Relaxed structures from a DFT study of an O vacancy near the interface of amorphous Al2O3 on β-Ga2O3(-201)

They can include metastable forms and reference structures, such as a clean host or a free molecule. Learned potentials proposed many of the starting structures, and made any amorphous part.

A periodic cell (Al48Ga60O161), relaxed in r2SCAN:
269
Lattice="10.5862 0 0 0.3246 10.5813 0 0 0 25.3893" pbc="T T T"
Al 0.462 9.943 0.03
Ga 5.973 8.686 0.122
Ga 3.681 6.664 0.217
Ga 9.882 2.263 0.347
Ga 7.834 0.147 0.424
Ga 1.691 4.245 0.435
O 3.379 4.863 0.827
O 5.45 6.948 0.789
O 7.606 9.082 1.04
O 0.989 2.68 1.084
O 0.399 5.523 1.075
O 4.766 9.958 1.105
O 9.597 0.474 1.181
O 3.881 1.914 1.248
O 6.203 4.024 1.176
O 8.388 6.138 1.168
O 6.657 1.437 1.274
O 2.613 7.696 1.288
O 10.489 8.496 1.314
O 1.852 10.434 1.318
O 8.806 3.388 1.409
Ga 6.455 5.888 2.027
Ga 4.34 3.767 2.094
Ga 2.079 1.607 2.233
Ga 1.041 7.188 2.247
Ga 8.692 8.027 2.189
Ga 3.215 9.278 2.171
Ga 5.071 0.795 2.428
Ga 7.271 2.901 2.498
Ga 9.382 4.949 2.481
Ga 10.846 10.114 2.632
O 4.94 5.313 3.137
O 2.766 3.212 3.171
O 7.123 7.362 3.161
O 3.319 0.386 3.304
O 5.506 2.526 3.345
O 9.896 6.718 3.264
O 7.67 4.639 3.367
O 2.074 6.033 3.433
O 4.29 8.19 3.422
O 1.492 8.835 3.412
O 0.632 1.08 3.491
O 9.262 9.448 3.46
O 6.459 10.256 3.516
O 8.331 1.765 3.606
O 10.524 3.929 3.571
Ga 3.785 6.499 3.964
Ga 5.99 8.535 4.022
Ga 1.661 4.361 4.076
Ga 7.798 0.101 4.163
Ga 10.014 2.265 4.158
Ga 9.755 6.886 5.136
Ga 3.194 0.525 5.161
Ga 5.379 2.651 5.204
Ga 7.562 4.772 5.217
Ga 1.382 8.958 5.254
O 4.896 0.96 5.723
O 9.269 5.21 5.733
O 0.852 7.281 5.745
O 7.077 3.084 5.757
O 3.069 9.435 5.756
O 4.224 3.846 5.946
O 1.494 4.49 5.941
O 3.667 6.609 5.871
O 5.864 8.712 5.905
O 7.689 0.261 6.003
O 2.062 1.72 5.97
O 9.874 2.393 6.004
O 6.41 5.966 5.95
O 8.608 8.06 5.953
O 10.794 10.171 5.986
Ga 4.101 8.354 6.947
Ga 0.505 1.137 6.994
Ga 8.108 2.03 7.02
Ga 2.681 3.256 6.982
Ga 10.292 4.146 6.993
Ga 4.854 5.386 6.95
Ga 1.901 6.236 6.962
Ga 7.055 7.492 6.966
Ga 9.235 9.591 6.994
Ga 6.257 10.485 6.98
O 9.319 0.779 8.011
O 6.549 1.446 8.012
O 0.92 2.904 8.001
O 8.734 3.574 8.02
O 3.108 5.026 7.991
O 0.353 5.662 8.011
O 5.279 7.127 7.981
O 2.529 7.782 7.962
O 7.461 9.231 7.996
O 4.718 9.892 7.986
O 1.544 0.066 8.222
O 3.726 2.192 8.212
O 5.895 4.322 8.214
O 8.087 6.425 8.219
O 10.273 8.524 8.224
Ga 3.242 0.508 8.768
Ga 5.406 2.648 8.795
Ga 7.578 4.763 8.81
Ga 9.78 6.849 8.8
Ga 1.385 8.962 8.779
Ga 5.17 7.257 9.848
Ga 9.195 0.913 9.867
Ga 0.788 3.048 9.86
Ga 2.978 5.156 9.861
Ga 7.347 9.366 9.859
O 0.307 1.36 10.413
O 2.491 3.472 10.407
O 4.671 5.589 10.436
O 6.862 7.686 10.426
O 9.038 9.809 10.42
O 3.12 0.642 10.628
O 8.036 2.116 10.632
O 10.212 4.244 10.63
O 4.002 8.445 10.614
O 1.253 9.094 10.638
O 6.184 10.576 10.609
O 5.294 2.776 10.657
O 7.47 4.895 10.676
O 1.823 6.344 10.66
O 9.664 6.991 10.665
Ga 1.351 0.283 11.633
Ga 6.48 1.53 11.646
Ga 4.639 9.987 11.625
Ga 3.53 2.413 11.664
Ga 8.665 3.659 11.661
Ga 5.697 4.532 11.71
Ga 0.256 5.768 11.687
Ga 7.888 6.632 11.715
Ga 2.453 7.876 11.661
Ga 10.082 8.738 11.67
O 1.983 1.812 12.642
O 10.702 10.29 12.635
O 4.732 1.173 12.713
O 6.927 3.297 12.737
O 4.126 3.959 12.667
O 6.32 6.07 12.707
O 8.524 8.176 12.669
O 2.873 9.613 12.669
O 7.516 0.452 12.84
O 9.71 2.586 12.84
O 9.113 5.412 12.779
O 0.681 7.535 12.784
O 5.678 8.915 12.832
O 1.295 4.681 12.852
O 3.459 6.85 12.945
Ga 9.214 0.907 13.357
Ga 0.82 3.005 13.398
Ga 7.362 9.355 13.415
Ga 2.963 5.155 13.455
Ga 5.156 7.274 13.465
Al 2.786 9.734 14.44
Al 4.664 1.208 14.516
Al 6.877 3.38 14.533
Al 9.131 5.486 14.605
Al 0.557 7.638 14.6
O 4.446 10.152 14.944
O 6.291 1.76 15.006
O 1.289 0.248 15.148
O 8.531 3.865 15.096
O 0.183 5.969 15.116
O 9.076 0.992 15.195
O 0.732 2.921 15.227
O 5.66 4.534 15.198
O 2.161 8.234 15.158
O 3.515 2.305 15.343
O 2.875 5.052 15.263
O 8.007 6.673 15.317
O 5.329 7.375 15.312
O 7.256 9.495 15.255
O 9.982 8.755 15.392
Al 6.425 6.069 15.919
Al 1.852 1.718 16.013
Al 7.299 0.667 16.117
Al 4.054 3.892 16.084
Al 9.634 2.725 16.228
Al 5.56 9.051 16.165
Al 10.491 10.352 16.177
Al 1.353 5.147 16.446
Al 8.458 8.296 16.428
Al 2.338 8.301 16.964
O 5.641 0.128 17.073
O 0.103 1.372 17.13
O 7.96 2.226 17.12
O 10.467 4.172 17.191
O 8.726 10.192 17.229
O 1.501 6.776 17.345
O 6.747 8.083 17.337
O 3.946 9.041 17.256
O 2.638 4.148 17.42
O 6.913 5.251 17.4
O 2.601 1.03 17.548
O 1.035 9.45 17.454
O 5.082 3.494 17.632
O 9.308 7.19 17.699
Al 4.083 0.129 17.913
Al 6.947 3.419 18.11
Al 1.072 0.42 18.289
Al 8.197 5.95 18.363
Al 3.814 4.1 18.708
Al 0.323 7.424 18.686
Al 7.793 0.577 18.805
Al 10.208 4.111 18.924
O 8.455 4.264 18.99
Al 6.628 8.286 19.111
O 6.601 1.948 19.219
O 4.154 5.553 19.625
O 10.701 5.751 19.557
O 2.104 7.906 19.629
O 4.346 0.422 19.672
O 7.489 6.826 19.722
O 4.921 8.33 19.71
O 7.537 9.66 19.696
O 9.142 0.703 19.883
O 0.456 2.879 19.866
O 10.294 8.59 19.919
O 1.165 0.171 19.96
O 3.482 2.929 20
Al 3.607 7.153 20.111
Al 5.152 2.023 20.267
Al 1.93 3.076 20.824
Al 4.394 9.683 20.796
Al 10.525 1.279 20.903
Al 1.224 9.099 20.854
Al 9.048 9.618 20.857
Al 5.095 5.244 21.297
Al 0.33 5.828 21.304
Al 7.996 6.504 21.394
O 1.669 4.667 21.669
O 9.249 5.245 21.843
O 4.11 6.83 21.787
O 2.904 9.417 21.778
O 8.646 8.046 21.924
O 10.593 10.247 21.919
O 5.412 1.519 21.973
O 1.573 1.827 21.958
O 0.902 7.333 22.004
O 6.43 6.241 22.094
O 5.533 9.326 22.088
O 9.495 2.216 22.242
O 8.138 10.562 22.317
Al 6.156 0.076 22.746
O 4.3 4.392 22.743
Al 5.604 3.142 22.814
Al 5.48 7.632 22.822
Al 8.895 3.744 22.902
Al 9.258 0.65 23.216
Al 2.659 4.772 23.162
O 7.199 3.709 23.515
Al 3.101 9.411 23.565
Al 1.74 1.725 23.682
Al 0.975 7.374 23.738
Al 8.623 8.296 23.674
O 6.914 7.973 23.994
O 3.057 0.534 24.106
O 2.071 3.415 24.147
O 2.19 6.135 24.217
O 9.861 7.044 24.243
O 4.264 8.153 24.188
O 1.523 8.954 24.269
O 0.24 1.031 24.362
O 5.276 2.42 24.438
O 9.761 4.147 24.416
O 9.412 9.731 24.405
O 6.197 10.504 24.502
O 8.261 1.67 24.685
Al 4.488 0.966 25.161
Al 6.833 2.878 25.177
Al 9.582 5.661 25.301

A periodic cell (Al48Ga60O161, charge +2), relaxed in HSE06:
269
Lattice="10.5862 0 0 0.3246 10.5813 0 0 0 25.3893" pbc="T T T"
Al 0.469 9.95 0.03
Ga 5.971 8.702 0.132
Ga 3.679 6.649 0.275
Ga 7.84 0.162 0.414
Ga 9.879 2.251 0.359
Ga 1.701 4.238 0.453
O 5.455 6.947 0.743
O 3.391 4.848 0.805
O 0.991 2.671 1.042
O 0.432 5.537 1.03
O 7.616 9.089 0.999
O 4.78 9.98 1.094
O 9.599 0.48 1.157
O 6.187 4.046 1.212
O 8.411 6.142 1.154
O 6.674 1.451 1.281
O 3.876 1.91 1.284
O 8.72 3.388 1.325
O 2.605 7.713 1.277
O 10.488 8.51 1.303
O 1.852 10.44 1.314
Ga 6.427 5.897 2.037
Ga 4.329 3.769 2.123
Ga 2.07 1.611 2.245
Ga 8.688 8.04 2.184
Ga 3.201 9.288 2.191
Ga 1.032 7.206 2.255
Ga 5.056 0.805 2.474
Ga 9.342 4.967 2.473
Ga 7.256 2.906 2.554
Ga 10.841 10.119 2.63
O 2.731 3.236 3.145
O 4.911 5.336 3.122
O 7.104 7.376 3.119
O 3.309 0.38 3.314
O 9.888 6.723 3.253
O 5.495 2.528 3.365
O 7.664 4.64 3.375
O 2.067 6.039 3.414
O 4.29 8.185 3.401
O 1.484 8.842 3.409
O 9.248 9.464 3.43
O 0.615 1.094 3.465
O 10.503 3.922 3.51
O 6.463 10.249 3.504
O 8.339 1.762 3.598
Ga 3.765 6.51 3.982
Ga 5.981 8.536 4.027
Ga 1.627 4.377 4.067
Ga 7.795 0.103 4.171
Ga 10.012 2.273 4.169
Ga 9.756 6.874 5.14
Ga 3.193 0.506 5.183
Ga 5.378 2.636 5.239
Ga 7.566 4.759 5.239
Ga 1.379 8.946 5.261
O 4.9 0.938 5.714
O 7.085 3.065 5.746
O 9.278 5.191 5.712
O 0.855 7.265 5.727
O 3.07 9.41 5.744
O 1.486 4.477 5.927
O 3.663 6.596 5.872
O 8.607 8.045 5.948
O 5.863 8.694 5.899
O 7.688 0.248 6.003
O 2.06 1.702 5.974
O 9.876 2.385 6.004
O 4.221 3.832 5.956
O 6.408 5.949 5.955
O 10.792 10.158 5.986
Ga 0.501 1.125 6.997
Ga 8.104 2.017 7.031
Ga 2.672 3.245 6.98
Ga 10.286 4.135 7
Ga 4.847 5.374 6.956
Ga 1.892 6.225 6.967
Ga 7.051 7.479 6.964
Ga 4.093 8.341 6.957
Ga 9.231 9.576 6.992
Ga 6.254 10.47 6.988
O 9.313 0.769 8.01
O 6.536 1.441 8.001
O 0.915 2.894 8
O 8.721 3.571 8.008
O 3.095 5.013 7.99
O 0.339 5.657 7.997
O 5.271 7.113 7.98
O 2.515 7.775 7.951
O 7.454 9.217 7.994
O 4.706 9.886 7.974
O 1.539 0.052 8.223
O 3.719 2.179 8.211
O 5.889 4.307 8.217
O 8.08 6.411 8.217
O 10.265 8.51 8.223
Ga 3.234 0.498 8.766
Ga 5.396 2.637 8.797
Ga 7.569 4.753 8.811
Ga 9.77 6.838 8.798
Ga 1.375 8.951 8.776
Ga 5.174 7.222 9.848
Ga 9.198 0.883 9.868
Ga 0.793 3.018 9.861
Ga 2.981 5.123 9.861
Ga 7.349 9.332 9.858
O 0.305 1.335 10.416
O 2.491 3.443 10.414
O 4.67 5.558 10.438
O 6.859 7.657 10.431
O 9.036 9.783 10.421
O 3.124 0.613 10.628
O 8.043 2.079 10.649
O 10.219 4.205 10.646
O 4.008 8.405 10.624
O 1.253 9.065 10.636
O 6.192 10.537 10.626
O 5.296 2.746 10.662
O 7.473 4.865 10.679
O 1.828 6.305 10.67
O 9.662 6.956 10.665
Ga 1.349 0.252 11.627
Ga 6.48 1.499 11.641
Ga 4.636 9.954 11.613
Ga 3.531 2.384 11.668
Ga 8.666 3.628 11.656
Ga 5.693 4.501 11.711
Ga 0.257 5.735 11.682
Ga 7.889 6.597 11.716
Ga 2.454 7.841 11.651
Ga 10.08 8.709 11.663
O 1.983 1.778 12.646
O 10.696 10.265 12.632
O 4.731 1.15 12.724
O 6.926 3.271 12.743
O 4.123 3.931 12.675
O 6.318 6.039 12.708
O 8.519 8.148 12.662
O 2.871 9.584 12.661
O 9.108 5.374 12.796
O 0.672 7.503 12.772
O 5.659 8.895 12.849
O 7.507 0.433 12.861
O 9.698 2.568 12.862
O 1.286 4.658 12.869
O 3.449 6.82 12.96
Ga 9.21 0.882 13.346
Ga 0.818 2.974 13.378
Ga 5.151 7.243 13.446
Ga 7.353 9.328 13.385
Ga 2.957 5.124 13.454
Al 2.783 9.698 14.419
Al 4.664 1.185 14.516
Al 6.876 3.342 14.524
Al 9.139 5.437 14.613
Al 0.543 7.606 14.57
O 6.289 1.734 15.039
O 4.431 10.135 14.969
O 0.183 5.945 15.13
O 2.147 8.2 15.133
O 1.282 0.189 15.157
O 9.066 0.985 15.198
O 0.738 2.859 15.214
O 8.518 3.817 15.157
O 5.667 4.495 15.214
O 7.248 9.463 15.238
O 2.862 5.001 15.273
O 8.021 6.629 15.331
O 5.342 7.337 15.3
O 3.524 2.276 15.378
O 9.98 8.725 15.372
Al 6.433 6.036 15.898
Al 1.854 1.661 15.984
Al 7.3 0.596 16.085
Al 4.058 3.877 16.082
Al 5.572 9.003 16.136
Al 9.682 2.675 16.201
Al 10.475 10.315 16.161
Al 1.361 5.151 16.45
Al 8.465 8.273 16.399
Al 2.316 8.28 16.915
O 5.639 0.078 17.094
O 0.092 1.33 17.122
O 7.934 2.099 17.243
O 10.499 4.134 17.183
O 3.933 8.971 17.241
O 8.744 10.146 17.195
O 6.763 8.061 17.323
O 6.903 5.245 17.41
O 1.507 6.769 17.358
O 2.583 0.989 17.539
O 2.676 4.221 17.487
O 1.014 9.401 17.464
O 5.101 3.509 17.644
O 9.31 7.194 17.696
Al 4.044 0.049 17.838
Al 6.959 3.433 18.067
Al 1.05 0.382 18.274
Al 8.192 5.973 18.348
Al 7.838 0.681 18.719
Al 3.87 4.13 18.714
Al 0.31 7.467 18.657
Al 10.228 4.133 18.909
O 8.463 4.282 18.975
Al 6.675 8.348 19.072
O 6.548 2.107 19.327
O 10.708 5.775 19.546
O 4.276 0.343 19.63
O 2.113 7.935 19.627
O 7.542 9.756 19.647
O 4.291 5.544 19.742
O 7.493 6.862 19.714
O 4.955 8.323 19.69
O 9.156 0.77 19.845
O 0.515 2.92 19.855
O 10.293 8.623 19.914
O 1.17 0.195 19.951
Al 3.611 7.202 20.025
O 3.637 2.983 20.066
Al 5.061 1.816 20.188
Al 1.984 3.092 20.809
Al 4.35 9.631 20.791
Al 9.048 9.702 20.819
Al 10.543 1.319 20.881
Al 1.208 9.131 20.859
Al 0.345 5.849 21.283
Al 4.951 5.595 21.425
Al 8.028 6.575 21.376
O 1.74 4.703 21.629
O 9.242 5.285 21.821
O 4.061 7.035 21.791
O 2.887 9.466 21.791
O 5.452 1.692 21.935
O 1.629 1.861 21.948
O 8.629 8.116 21.915
O 10.591 10.293 21.891
O 0.909 7.345 21.993
O 5.562 9.439 22.037
O 6.417 6.288 22.056
O 9.531 2.261 22.221
O 7.823 0.076 22.271
O 4.378 4.355 22.544
Al 6.184 0.174 22.732
Al 8.906 3.769 22.891
Al 5.534 7.804 22.853
Al 5.571 3.107 23.026
Al 2.686 4.763 23.141
Al 9.277 0.691 23.2
O 7.173 3.719 23.428
Al 3.106 9.461 23.579
Al 1.751 1.744 23.68
Al 1.021 7.386 23.725
Al 8.664 8.325 23.671
O 6.946 8.017 23.975
O 3.08 0.579 24.109
O 2.138 3.433 24.131
O 2.301 6.169 24.15
O 9.898 7.07 24.222
O 4.32 8.26 24.169
O 0.249 1.052 24.339
O 1.538 8.972 24.262
O 9.75 4.196 24.383
O 9.423 9.768 24.376
O 6.207 10.559 24.467
O 5.291 2.449 24.571
O 8.267 1.695 24.659
Al 4.493 0.94 25.228
Al 6.909 2.88 25.305
Al 9.609 5.692 25.291

A periodic cell (Al48Ga60O161, charge +1, net moment 1 μB), relaxed in HSE06:
269
Lattice="10.5862 0 0 0.3246 10.5813 0 0 0 25.3893" pbc="T T T"
Al 0.466 9.96 0.024
Ga 5.976 8.712 0.122
Ga 3.681 6.677 0.233
Ga 7.846 0.17 0.418
Ga 9.882 2.272 0.352
Ga 1.698 4.257 0.431
O 3.387 4.871 0.8
O 5.455 6.964 0.755
O 0.416 5.542 1.045
O 7.613 9.103 1.014
O 0.997 2.687 1.05
O 4.772 9.983 1.091
O 9.602 0.49 1.163
O 6.203 4.042 1.18
O 8.4 6.152 1.16
O 6.666 1.46 1.263
O 3.881 1.923 1.259
O 2.611 7.716 1.281
O 10.489 8.516 1.307
O 1.852 10.447 1.313
O 8.786 3.402 1.383
Ga 6.445 5.908 2.019
Ga 4.335 3.784 2.095
Ga 2.074 1.623 2.233
Ga 1.038 7.209 2.247
Ga 8.691 8.048 2.183
Ga 3.209 9.296 2.175
Ga 5.064 0.816 2.442
Ga 7.268 2.918 2.512
Ga 9.365 4.967 2.476
Ga 10.846 10.127 2.626
O 2.751 3.239 3.146
O 4.927 5.339 3.111
O 7.112 7.385 3.129
O 3.315 0.395 3.303
O 5.504 2.539 3.346
O 9.894 6.73 3.256
O 7.668 4.651 3.368
O 2.074 6.046 3.419
O 4.292 8.199 3.407
O 1.486 8.849 3.408
O 9.254 9.473 3.436
O 0.621 1.101 3.468
O 10.518 3.938 3.544
O 6.461 10.266 3.502
O 8.333 1.776 3.598
Ga 3.779 6.515 3.964
Ga 5.986 8.549 4.017
Ga 1.648 4.38 4.067
Ga 7.795 0.115 4.162
Ga 10.011 2.281 4.158
Ga 9.761 6.88 5.136
Ga 3.198 0.517 5.167
Ga 5.384 2.645 5.213
Ga 7.568 4.767 5.223
Ga 1.384 8.953 5.254
O 4.902 0.953 5.711
O 7.084 3.077 5.747
O 9.276 5.202 5.719
O 0.858 7.275 5.731
O 3.074 9.425 5.743
O 1.498 4.484 5.93
O 3.672 6.603 5.864
O 5.869 8.704 5.896
O 7.691 0.255 5.999
O 2.067 1.708 5.974
O 9.879 2.389 6
O 4.23 3.836 5.953
O 6.415 5.955 5.956
O 8.615 8.05 5.952
O 10.799 10.162 5.989
Ga 4.854 5.381 6.949
Ga 4.1 8.348 6.946
Ga 0.506 1.132 6.992
Ga 8.108 2.025 7.022
Ga 2.68 3.25 6.977
Ga 10.291 4.141 6.994
Ga 1.899 6.231 6.961
Ga 7.056 7.487 6.96
Ga 9.236 9.584 6.989
Ga 6.258 10.479 6.979
O 2.522 7.782 7.947
O 9.316 0.775 8.008
O 6.542 1.447 7.999
O 0.918 2.9 7.998
O 8.727 3.575 8.007
O 3.103 5.021 7.988
O 0.345 5.662 7.996
O 5.276 7.122 7.977
O 7.458 9.225 7.992
O 4.712 9.893 7.97
O 1.543 0.059 8.222
O 3.723 2.186 8.211
O 5.893 4.315 8.216
O 8.085 6.418 8.218
O 10.27 8.517 8.223
Ga 3.239 0.503 8.763
Ga 5.402 2.643 8.793
Ga 7.575 4.759 8.807
Ga 9.777 6.843 8.796
Ga 1.381 8.957 8.774
Ga 5.175 7.232 9.845
Ga 9.2 0.889 9.866
Ga 0.794 3.024 9.859
Ga 2.983 5.131 9.859
Ga 7.351 9.34 9.856
O 0.308 1.34 10.411
O 2.493 3.45 10.407
O 4.674 5.566 10.433
O 6.862 7.664 10.425
O 9.039 9.789 10.417
O 3.126 0.618 10.626
O 8.044 2.086 10.646
O 10.221 4.213 10.643
O 4.009 8.413 10.623
O 1.257 9.07 10.635
O 6.193 10.545 10.622
O 5.298 2.751 10.658
O 7.476 4.871 10.676
O 1.831 6.313 10.671
O 9.667 6.963 10.664
Ga 1.351 0.259 11.628
Ga 6.481 1.505 11.643
Ga 4.639 9.961 11.618
Ga 3.532 2.39 11.666
Ga 8.668 3.635 11.658
Ga 5.696 4.508 11.708
Ga 0.259 5.742 11.685
Ga 7.891 6.605 11.714
Ga 2.456 7.849 11.656
Ga 10.082 8.715 11.665
O 1.982 1.789 12.638
O 10.697 10.272 12.626
O 4.731 1.154 12.72
O 6.926 3.276 12.741
O 4.123 3.94 12.665
O 6.319 6.047 12.701
O 8.52 8.155 12.658
O 2.871 9.59 12.664
O 9.11 5.383 12.79
O 0.675 7.511 12.778
O 5.668 8.896 12.842
O 7.511 0.434 12.853
O 9.704 2.568 12.853
O 1.291 4.66 12.864
O 3.455 6.825 12.956
Ga 9.212 0.886 13.35
Ga 0.818 2.98 13.389
Ga 7.357 9.333 13.395
Ga 2.96 5.13 13.454
Ga 5.156 7.248 13.453
Al 2.784 9.702 14.427
Al 4.664 1.184 14.518
Al 6.874 3.35 14.528
Al 9.136 5.446 14.612
Al 0.547 7.609 14.584
O 6.29 1.736 15.026
O 4.436 10.132 14.955
O 8.521 3.825 15.133
O 0.182 5.944 15.124
O 2.149 8.204 15.143
O 1.283 0.202 15.15
O 9.068 0.976 15.195
O 0.732 2.869 15.219
O 5.663 4.501 15.211
O 7.251 9.467 15.242
O 2.867 5.009 15.266
O 8.016 6.636 15.326
O 5.342 7.343 15.302
O 3.52 2.276 15.366
O 9.979 8.726 15.381
Al 6.432 6.039 15.91
Al 1.849 1.67 15.996
Al 7.301 0.612 16.094
Al 4.052 3.871 16.088
Al 5.569 9.011 16.146
Al 9.657 2.681 16.219
Al 10.479 10.318 16.168
Al 1.36 5.137 16.449
Al 8.461 8.274 16.416
Al 2.323 8.277 16.935
O 5.636 0.086 17.079
O 0.098 1.333 17.122
O 7.955 2.138 17.197
O 10.489 4.137 17.185
O 3.937 8.988 17.239
O 8.735 10.155 17.205
O 6.756 8.063 17.329
O 6.908 5.24 17.407
O 1.501 6.762 17.352
O 2.587 0.99 17.539
O 2.663 4.175 17.453
O 1.021 9.41 17.458
O 5.094 3.498 17.645
O 9.305 7.184 17.7
Al 4.055 0.064 17.861
Al 6.955 3.422 18.091
Al 1.057 0.385 18.279
Al 8.19 5.958 18.362
Al 7.816 0.644 18.748
Al 3.847 4.121 18.712
Al 0.313 7.443 18.67
Al 10.219 4.12 18.913
O 8.461 4.266 18.976
Al 6.652 8.319 19.09
O 6.567 2.01 19.263
O 10.696 5.762 19.549
O 4.296 0.365 19.639
O 2.106 7.919 19.63
O 4.198 5.556 19.673
O 7.486 6.845 19.722
O 4.936 8.322 19.696
O 7.54 9.714 19.66
O 9.148 0.742 19.856
O 0.494 2.901 19.855
O 10.291 8.608 19.91
O 1.165 0.18 19.953
O 3.576 2.956 20.039
Al 3.602 7.173 20.081
Al 5.084 1.876 20.197
Al 1.962 3.089 20.816
Al 4.363 9.642 20.787
Al 9.045 9.669 20.829
Al 10.534 1.302 20.887
Al 1.21 9.112 20.851
Al 5.063 5.415 21.339
Al 0.331 5.84 21.291
Al 8.011 6.55 21.391
O 1.696 4.689 21.64
O 9.241 5.271 21.833
O 4.112 6.913 21.783
O 2.891 9.429 21.78
O 5.439 1.629 21.932
O 1.601 1.847 21.947
O 8.64 8.093 21.914
O 10.586 10.277 21.898
O 0.899 7.34 21.995
O 6.434 6.294 22.101
O 5.537 9.397 22.061
O 9.51 2.248 22.228
O 7.812 0.038 22.292
O 4.316 4.377 22.633
Al 6.163 0.14 22.732
Al 5.505 7.724 22.835
Al 5.58 3.142 22.914
Al 8.895 3.763 22.899
Al 2.669 4.784 23.14
Al 9.266 0.68 23.202
O 7.18 3.711 23.484
Al 3.1 9.441 23.567
Al 1.74 1.748 23.675
Al 0.99 7.389 23.727
Al 8.64 8.329 23.666
O 6.927 8.025 23.98
O 3.061 0.563 24.099
O 2.093 3.44 24.126
O 2.24 6.164 24.176
O 9.872 7.07 24.23
O 4.284 8.208 24.173
O 0.242 1.053 24.345
O 1.526 8.971 24.261
O 9.745 4.184 24.399
O 9.417 9.764 24.386
O 5.27 2.441 24.484
O 6.191 10.547 24.475
O 8.267 1.696 24.673
Al 4.483 0.96 25.187
Al 6.855 2.879 25.221
Al 9.593 5.689 25.295
